Relaxed surfaces of Sr8O9 (C2/c)

Miller indices refer to the conventional cell with roughly a = 12.7 Å, b = 7.5 Å, c = 12.7 Å, beta = 107.8°. A slab's termination, or an adsorbate's site, needn't be the most stable one. Unless it was free, the lattice is the bulk crystal's, which may come from another functional.

A (111) slab (36 O and 32 Sr atoms), relaxed in r2SCAN with the first 34 atoms held:
68
Lattice="7.3439 0 0 0.4417 14.6839 0 0 0 24.3342" pbc="T T F"
Sr 5.85 9.259 10.732
O 0.282 7.367 10.908
O 0.112 3.674 11.048
O 3.784 3.674 11.048
Sr 2.07 5.582 10.955
Sr 5.723 5.559 10.981
O 3.955 7.404 10.963
Sr 2.162 9.225 10.979
O 0.333 11.016 11.048
O 4.005 11.016 11.048
Sr 1.845 1.789 11.114
Sr 5.498 1.766 11.141
Sr 5.847 12.807 11.117
O 4.054 14.627 11.133
O 7.728 14.665 11.188
Sr 2.16 12.772 11.363
O 5.798 9.201 12.971
O 2.125 5.629 13.514
Sr 3.889 3.684 13.608
Sr 0.348 3.886 13.582
O 5.758 5.626 13.625
Sr 0.231 7.446 13.603
Sr 3.965 7.407 13.585
O 5.05 1.348 13.705
O 1.893 1.84 13.683
O 6.081 2.331 13.661
O 2.114 9.182 13.683
O 5.814 12.737 13.741
Sr 3.998 10.917 13.764
Sr 7.607 10.956 13.781
Sr 3.881 14.477 13.784
Sr 7.684 14.68 13.758
O 2.103 12.735 13.852
O 5.775 9.162 14.395
O 2.192 12.869 7.501
O 5.939 9.266 8.332
O 1.509 4.992 8.416
O 2.539 5.985 8.353
Sr 0.362 7.307 8.399
Sr 4.163 7.541 8.391
Sr 0.392 11.061 8.404
Sr 3.999 11.129 8.426
Sr 3.682 3.651 8.544
O 5.696 5.519 8.542
O 2.22 9.295 8.518
O 1.791 1.721 8.643
Sr 7.207 3.45 8.572
O 5.883 12.843 8.621
Sr 7.733 14.616 8.574
Sr 4.039 14.668 8.574
O 5.417 1.741 8.66
O 2.195 12.847 8.984
O 3.837 3.685 16.069
O 0.197 3.752 16.134
Sr 5.758 5.548 16.131
O 7.278 0.024 16.189
Sr 1.897 1.881 16.169
Sr 5.577 1.885 16.191
Sr 2.088 5.557 16.182
O 0.279 7.345 16.191
O 3.91 7.34 16.229
Sr 2.117 9.144 16.238
O 4.032 14.635 16.243
O 3.968 11 16.299
O 7.642 10.997 16.323
Sr 5.814 12.836 16.28
Sr 2.135 12.807 16.375
Sr 5.785 9.158 16.648

A (10-1) slab (36 O and 32 Sr atoms), relaxed in r2SCAN with the first 34 atoms held:
68
Lattice="7.452 0 0 0 14.9126 0 0 0 23.1505" pbc="T T F"
O 6.108 1.375 10.318
O 1.863 1.863 10.324
O 5.07 2.351 10.33
Sr 7.317 3.731 10.318
Sr 3.431 3.879 10.336
O 1.624 5.592 10.324
O 5.469 5.592 10.324
Sr 3.431 7.304 10.312
Sr 7.317 7.452 10.329
O 5.07 8.832 10.318
O 1.863 9.32 10.324
O 6.108 9.808 10.33
Sr 3.861 11.187 10.318
Sr 0.295 11.335 10.336
O 2.102 13.048 10.324
O 5.709 13.048 10.324
Sr 0.295 14.76 10.312
Sr 3.861 14.908 10.329
Sr 5.699 1.859 12.815
Sr 5.479 9.315 12.815
O 3.866 0.057 12.856
Sr 1.959 1.861 12.883
O 0 3.727 12.881
O 3.726 3.727 12.881
Sr 1.753 5.595 12.947
Sr 5.493 5.593 12.879
O 3.586 7.397 12.906
O 7.312 7.513 12.856
Sr 1.767 9.317 12.883
O 0 11.183 12.881
O 3.726 11.183 12.881
Sr 5.685 13.049 12.879
Sr 1.973 13.051 12.947
O 0.14 14.853 12.906
Sr 1.675 5.589 7.72
Sr 2.051 13.046 7.72
Sr 1.852 1.859 7.836
Sr 5.554 1.89 7.833
O 3.596 3.774 7.837
Sr 5.406 5.603 7.836
O 3.559 7.366 7.834
Sr 1.874 9.316 7.836
Sr 5.624 9.347 7.833
O 0.13 11.23 7.837
Sr 5.772 13.059 7.836
O 0.167 14.822 7.834
O 3.828 0.023 7.86
O 7.353 3.696 7.863
O 7.35 7.479 7.86
O 3.825 11.152 7.863
O 2.01 1.86 15.331
O 5.866 1.867 15.301
O 5.551 5.595 15.327
O 1.716 9.316 15.331
O 5.312 9.323 15.301
O 5.627 13.051 15.327
Sr 4.098 0.131 15.379
Sr 4.013 3.586 15.363
Sr 0.151 3.713 15.395
Sr 3.499 7.447 15.393
Sr 7.08 7.587 15.379
Sr 7.165 11.042 15.363
Sr 3.575 11.169 15.395
Sr 0.227 14.903 15.393
O 2.347 5.104 15.452
O 1.287 6.068 15.454
O 1.379 12.561 15.452
O 2.439 13.524 15.454

A (20-3) slab (54 O and 48 Sr atoms), relaxed in r2SCAN with the first 38 atoms held:
102
Lattice="7.452 0 0 -3.726 19.3284 0 0 0 27.2646" pbc="T T F"
Sr 4.021 16.559 11.646
Sr 5.493 6.746 11.672
Sr 1.753 6.766 11.738
Sr 0.135 16.411 11.669
O 2.382 15.084 12.045
O 0 4.947 12.168
O 3.726 4.947 12.168
O -1.863 14.612 12.168
O 1.344 14.139 12.291
Sr 5.699 3.129 12.598
Sr 1.959 3.148 12.664
Sr -0.295 12.665 12.69
Sr 3.591 12.812 12.667
O 3.866 1.401 13.115
O 0.14 1.303 13.194
O -2.102 11.016 13.155
O 1.743 11.016 13.155
Sr 3.591 9.221 13.642
Sr -0.295 9.368 13.619
Sr 1.959 18.884 13.645
Sr -1.753 18.904 13.711
O 1.344 7.893 14.018
O 5.589 7.421 14.141
O 0 17.085 14.141
O 3.726 17.085 14.141
O 2.382 6.949 14.264
Sr 0.135 5.621 14.64
Sr -1.959 15.286 14.637
Sr 1.753 15.267 14.571
Sr 4.021 5.474 14.663
O 1.983 3.826 15.128
O 5.828 3.826 15.128
O 3.586 13.539 15.088
O -0.14 13.441 15.167
Sr 0.135 2.03 15.615
Sr 4.021 2.178 15.592
Sr 1.767 11.694 15.618
Sr -1.973 11.714 15.684
Sr 5.699 0.839 7.337
Sr 0.617 11.136 7.79
O -1.27 10.029 7.914
O 5.203 9.03 8.224
O 0.325 18.904 8.262
O 3.644 18.941 8.298
O 1.698 9.314 8.466
Sr -1.732 17.524 8.628
O 5.59 2.67 8.84
Sr 3.451 7.678 8.779
Sr -0.172 7.767 8.782
Sr 1.995 17.23 8.903
O 3.905 15.654 9.283
O 1.761 5.977 9.357
O 5.517 5.96 9.368
O 0.081 15.601 9.354
Sr 0.005 4.311 9.706
Sr 3.674 4.285 9.724
Sr 1.966 13.93 9.833
Sr -1.827 13.971 9.752
O 0.099 12.121 9.938
O 1.902 2.516 10.292
O 5.65 2.499 10.306
O 3.696 12.226 10.29
Sr 5.398 10.347 10.363
Sr 0.194 0.672 10.548
Sr 3.772 0.655 10.548
Sr 1.814 10.275 10.753
O -0.173 8.589 11.128
O -1.694 18.248 11.072
O 3.594 8.503 11.17
O 1.969 18.217 11.18
O 2.371 0.721 15.96
O 3.697 9.965 16.072
O 5.585 0.23 16.189
O -0.02 9.863 16.166
O -2.356 19.055 16.177
Sr 1.878 8.087 16.602
Sr 5.693 8.063 16.62
Sr -0.072 17.762 16.633
Sr 3.403 17.641 16.738
O 1.594 15.868 16.93
O 0.114 6.236 16.967
O 3.854 6.3 17.357
O -2.017 16.027 17.388
Sr 1.976 4.521 17.489
Sr 3.361 14.299 17.486
Sr 5.804 4.477 17.625
Sr -0.118 14.068 17.571
O 0.112 2.827 17.96
O 3.88 2.846 17.994
O 1.828 12.444 17.967
O -2.358 12.93 17.961
O -1.361 11.929 18.229
Sr 1.875 1.153 18.444
Sr 3.771 10.763 18.46
Sr 5.554 0.838 18.597
Sr 0.133 10.233 18.646
O 2.189 8.964 18.887
O 5.444 8.952 18.922
O -0.24 18.739 18.891
O -3.59 18.753 18.974
Sr 3.822 7.483 19.474
Sr -1.927 17.267 19.469
